Relaxed surfaces of Cu2SiHgTe4 (I-4)

Miller indices refer to the conventional cell with roughly a = 6.0 Å, c = 12.2 Å. A slab's termination, or an adsorbate's site, needn't be the most stable one. Unless it was free, the lattice is the bulk crystal's, which may come from another functional.

A (101) slab (6 Cu, 3 Hg, 3 Si and 12 Te atoms), relaxed in r2SCAN with the first 10 atoms held:
24
Lattice="6.081 0 0 -3.0405 6.7968 0 0 0 29.9412" pbc="T T F"
Te 1.391 5.995 11.934
Cu 3.04 4.076 12.569
Te 1.615 2.058 13.404
Cu 0 6.795 13.928
Te -1.391 4.719 14.484
Si 0 2.716 15.288
Te 4.466 0.814 15.891
Hg 3.04 5.435 16.648
Te 1.391 3.274 17.373
Cu 3.04 1.356 18.007
Te 1.061 4.661 7.66
Cu 3.127 5.778 8.366
Cu 2.689 3.201 8.846
Te 1.763 0.702 8.975
Si 0.007 5.458 9.842
Te 4.481 3.556 10.507
Hg 0.052 1.312 11.204
Te -1.412 6.119 18.808
Cu 0.063 4.108 19.449
Te 4.729 1.996 19.851
Si 3.035 6.748 20.716
Te 1.414 4.948 21.437
Hg 2.632 2.456 21.6
Te 1.161 0.506 22.821

A (100) slab (8 Cu, 4 Hg, 4 Si and 16 Te atoms), relaxed in r2SCAN:
32
Lattice="6.081 0 0 0 12.1576 0 0 0 26.2326" pbc="T T F"
Te 5.027 2.294 7.131
Te 0.983 4.329 7.298
Cu 3.074 3.243 8.537
Hg 3.87 7.43 8.462
Si 5.876 5.948 8.888
Cu 5.6 0.709 8.956
Te 1.768 1.47 9.912
Te 4.47 10.807 9.93
Te 1.404 7.611 9.983
Te 4.307 4.579 10.316
Cu 6.026 9.332 11.355
Si 3.135 0.053 11.551
Cu 2.885 6.258 11.636
Hg 0.161 2.938 11.651
Te 1.417 10.83 12.838
Te 4.703 7.639 12.865
Te 4.377 1.56 13.26
Te 1.582 4.751 13.286
Cu 0.114 0.179 14.489
Hg 2.839 9.016 14.474
Si 5.945 6.131 14.574
Cu 3.055 3.254 14.769
Te 4.773 10.657 15.809
Te 1.596 1.532 16.142
Te 4.61 4.729 16.195
Te 1.231 7.548 16.213
Cu 3.48 6.788 17.169
Si 3.204 12.026 17.237
Cu 6.007 9.321 17.588
Hg 5.21 1.351 17.663
Te 2.017 10.408 18.827
Te 4.054 8.373 18.993

A (101) slab (12 Cu, 6 Hg, 6 Si and 24 Te atoms), relaxed in r2SCAN with the first 22 atoms held:
48
Lattice="7.4459 0 0 -2.4796 11.1018 0 0 0 30.5758" pbc="T T F"
Hg 3.723 4.996 11.844
Hg -1.24 10.547 11.844
Te -0.059 1.834 12.569
Te 2.425 7.384 12.569
Cu 4.963 1.111 13.203
Cu 0 6.662 13.203
Te 3.702 3.236 14.038
Te -1.26 8.787 14.038
Cu 1.24 2.776 14.563
Cu 3.723 8.327 14.563
Te -0.087 4.893 15.119
Te 2.396 10.444 15.119
Si 4.963 4.442 15.922
Si 0 9.993 15.922
Te 1.402 1.142 16.526
Te 3.886 6.693 16.526
Hg 6.202 0.556 17.282
Hg 1.24 6.107 17.282
Te 4.904 2.944 18.007
Te -0.059 8.495 18.007
Cu 2.48 2.222 18.642
Cu 4.963 7.773 18.642
Te 0.239 11 7.257
Cu 0.561 0.344 8.332
Te 6.358 2.288 8.359
Te 1.229 8.237 8.371
Cu 4.115 1.195 8.858
Cu 0.97 5.824 9.337
Te 2.402 3.759 9.588
Cu -0.826 7.457 9.581
Te 4.88 9.297 9.606
Si 0.045 3.227 10.407
Si 2.487 8.956 10.531
Te 3.936 0.096 11.146
Te -1.043 5.507 11.129
Te 1.152 4.284 19.332
Te 3.654 9.886 19.461
Cu 6.185 3.806 20.092
Cu 1.232 9.311 20.187
Te 4.959 6.014 20.481
Te 2.388 0.473 20.627
Si 2.599 5.279 21.199
Si 7.363 0.07 21.345
Hg 3.353 2.929 21.901
Te 6.26 2.235 22.082
Te 1.616 7.476 22.105
Hg -1.124 7.788 22.275
Te 4.905 9.806 23.421

A (001) slab (6 Cu, 3 Hg, 3 Si and 12 Te atoms), relaxed in r2SCAN with the first 14 atoms held:
24
Lattice="6.081 0 0 0 6.081 0 0 0 32.4964" pbc="T T F"
Te 1.426 1.65 11.601
Te 4.655 4.431 11.601
Hg 3.04 0 13.209
Cu 0 3.04 13.209
Te 4.69 1.615 14.817
Te 1.391 4.466 14.817
Si 0 0 16.248
Cu 3.04 3.04 16.248
Te 1.615 1.391 17.68
Te 4.466 4.69 17.68
Cu 3.04 0 19.288
Hg 0 3.04 19.288
Te 4.431 1.426 20.895
Te 1.65 4.655 20.895
Hg 0 3.04 8.262
Te 4.158 1.232 8.679
Te 1.923 4.849 8.679
Cu 0 0 10.109
Si 3.04 3.04 10.199
Cu 0 0 22.439
Si 3.04 3.04 22.362
Te 1.752 1.416 23.835
Te 4.329 4.665 23.835
Cu 0 3.04 23.897

A (110) slab (6 Cu, 3 Hg, 3 Si and 12 Te atoms), relaxed in r2SCAN with the first 8 atoms held:
24
Lattice="7.4459 0 0 -2.4796 7.0209 0 0 0 25.1929" pbc="T T F"
Te 3.743 2.813 11.43
Hg 3.723 0 11.455
Cu -1.24 3.51 11.455
Te -1.402 6.065 11.479
Te 0.059 2.562 13.446
Si 0 0 13.604
Cu 2.483 3.51 13.604
Te 2.57 6.112 13.763
Te -1.419 6.512 6.828
Te 3.502 2.558 7.259
Hg 5.946 3.987 7.668
Cu 3.22 0.104 7.845
Te 2.584 6.078 9.151
Cu -2.347 6.965 9.166
Si 2.447 3.511 9.314
Te 0.07 2.555 9.475
Te -1.202 6.297 15.706
Te 3.545 2.527 15.752
Hg 6.225 3.455 15.786
Cu 1.302 6.974 15.831
Cu 7.066 0.299 17.324
Si 2.213 3.734 17.471
Te 2.421 6.146 18.026
Te 0.092 2.662 18.226
